Relaxed surfaces of InSbNa (P-3m1)

Miller indices refer to the conventional cell with roughly a = 4.7 Å, c = 9.6 Å. A slab's termination, or an adsorbate's site, needn't be the most stable one. Unless it was free, the lattice is the bulk crystal's, which may come from another functional.

A (0001) slab (2 In, 2 Na and 2 Sb atoms), relaxed in r2SCAN:
6
Lattice="4.6951 0 0 -2.3475 4.066 0 0 0 22.805" pbc="T T F"
Na 0 2.711 7.431
Sb 2.348 1.355 8.828
In 0 0 10.003
In 0 0 12.802
Sb 0 2.711 13.977
Na 2.348 1.355 15.374

A (0001) slab with H added as an adsorbate (1 H, 6 In, 6 Na and 6 Sb atoms, net moment 1 μB), relaxed in r2SCAN with the first 9 atoms held:
19
Lattice="0 8.1321 0 -7.0426 4.066 0 0 0 22.805" pbc="T T F"
Na -4.695 2.711 6.181
Na 0 2.711 6.181
Na -2.348 6.777 6.181
Sb -2.348 1.355 7.578
Sb -4.695 5.421 7.578
Sb 0 5.421 7.578
In 0 0 8.753
In -2.348 4.066 8.753
In -4.695 8.132 8.753
In -2.339 4.045 11.572
In -7.02 4.067 11.572
In -4.696 8.131 11.608
Sb -2.291 6.743 12.586
Sb -0.042 2.676 12.658
Sb -4.687 2.762 12.66
Na -4.651 6.077 14.544
Na -2.897 9.117 14.547
Na -6.362 9.091 14.605
H -4.617 8.082 15.553

A (0001) slab with H added as an adsorbate (1 H, 6 In, 6 Na and 6 Sb atoms, net moment 0.4 μB), relaxed in r2SCAN with the first 9 atoms held:
19
Lattice="0 8.1321 0 -7.0426 4.066 0 0 0 22.805" pbc="T T F"
Na -4.695 2.711 6.181
Na 0 2.711 6.181
Na -2.348 6.777 6.181
Sb -2.348 1.355 7.578
Sb -4.695 5.421 7.578
Sb 0 5.421 7.578
In 0 0 8.753
In -2.348 4.066 8.753
In -4.695 8.132 8.753
In -2.53 4.176 11.577
In -4.513 8.241 11.577
In -7.039 11.989 11.577
Sb -7.041 6.78 12.393
Sb -4.693 2.713 12.937
Sb -2.346 6.78 12.934
Na -2.27 1.402 14.168
Na 0 5.333 14.163
Na -4.773 5.47 14.163
H -7.039 6.778 14.192

A (0001) slab with H added as an adsorbate (1 H, 6 In, 6 Na and 6 Sb atoms, net moment 0.5 μB), relaxed in r2SCAN with the first 9 atoms held:
19
Lattice="0 8.1321 0 -7.0426 4.066 0 0 0 22.805" pbc="T T F"
Na -4.695 2.711 6.181
Na 0 2.711 6.181
Na -2.348 6.777 6.181
Sb -2.348 1.355 7.578
Sb -4.695 5.421 7.578
Sb 0 5.421 7.578
In 0 0 8.753
In -2.348 4.066 8.753
In -4.695 8.132 8.753
In -2.513 4.161 11.575
In -4.531 8.225 11.578
In -7.042 12.003 11.575
Sb -0.001 2.705 11.839
Sb -2.348 6.774 12.9
Sb -4.695 10.841 12.9
Na -1.787 1.677 14.297
Na -5.245 5.744 14.29
Na -7.036 8.845 14.289
H -0.011 2.703 15.273

A (0001) slab with H added as an adsorbate (1 H, 6 In, 6 Na and 6 Sb atoms), relaxed in r2SCAN with the first 9 atoms held:
19
Lattice="0 8.1321 0 -7.0426 4.066 0 0 0 22.805" pbc="T T F"
Na -4.695 2.711 6.181
Na 0 2.711 6.181
Na -2.348 6.777 6.181
Sb -2.348 1.355 7.578
Sb -4.695 5.421 7.578
Sb 0 5.421 7.578
In 0 0 8.753
In -2.348 4.066 8.753
In -4.695 8.132 8.753
In -0.398 8.355 11.506
In -2.26 4.076 11.589
In -4.666 8.04 11.586
H -5.687 3.283 12.155
Sb -2.352 6.736 12.881
Sb -7.011 6.792 12.879
Sb -4.328 10.619 12.996
Na -4.691 5.324 14.203
Na -6.969 9.52 14.21
Na -1.982 9.275 14.561

A (0001) slab with H added as an adsorbate (1 H, 6 In, 6 Na and 6 Sb atoms, net moment 1 μB), relaxed in r2SCAN with the first 9 atoms held:
19
Lattice="0 8.1321 0 -7.0426 4.066 0 0 0 22.805" pbc="T T F"
Na -4.695 2.711 6.181
Na 0 2.711 6.181
Na -2.348 6.777 6.181
Sb -2.348 1.355 7.578
Sb -4.695 5.421 7.578
Sb 0 5.421 7.578
In 0 0 8.753
In -2.348 4.066 8.753
In -4.695 8.132 8.753
In -2.349 3.851 11.567
In -6.86 4.173 11.568
In -4.884 8.239 11.566
Sb -2.353 6.775 11.88
Sb -0.004 2.71 12.933
Sb -4.698 10.841 12.931
Na -4.183 5.718 14.264
Na -0.52 5.719 14.267
Na -2.35 8.89 14.267
H -2.35 6.776 15.165

A (0001) slab (6 In, 6 Na and 6 Sb atoms), relaxed in r2SCAN with the first 9 atoms held:
18
Lattice="0 8.1321 0 -7.0426 4.066 0 0 0 22.805" pbc="T T F"
Na -4.695 2.711 6.181
Na 0 2.711 6.181
Na -2.348 6.777 6.181
Sb -2.348 1.355 7.578
Sb -4.695 5.421 7.578
Sb 0 5.421 7.578
In 0 0 8.753
In -2.348 4.066 8.753
In -4.695 8.132 8.753
In -2.359 4.073 11.552
In -4.7 8.133 11.554
In -0.014 8.136 11.552
Sb -0.015 2.717 12.732
Sb -2.353 6.778 12.748
Sb -4.709 10.849 12.732
Na -4.71 5.431 14.117
Na -7.031 9.479 14.138
Na -2.366 9.493 14.118

A (0001) slab with CO added as an adsorbate (1 C, 6 In, 6 Na, 1 O and 6 Sb atoms), relaxed in r2SCAN with the first 9 atoms held:
20
Lattice="0 8.1321 0 -7.0426 4.066 0 0 0 22.805" pbc="T T F"
Na -4.695 2.711 6.181
Na 0 2.711 6.181
Na -2.348 6.777 6.181
Sb -2.348 1.355 7.578
Sb -4.695 5.421 7.578
Sb 0 5.421 7.578
In 0 0 8.753
In -2.348 4.066 8.753
In -4.695 8.132 8.753
In -2.351 4.05 11.55
In -7.029 4.062 11.554
In -4.699 8.135 11.552
Sb 0 2.707 12.721
Sb -2.346 6.769 12.721
Sb -4.691 10.834 12.752
Na -4.706 5.418 14.114
Na -2.337 1.373 14.174
Na -7.031 9.444 14.181
C -0.838 7.264 15.668
O -1.172 8.274 16.096
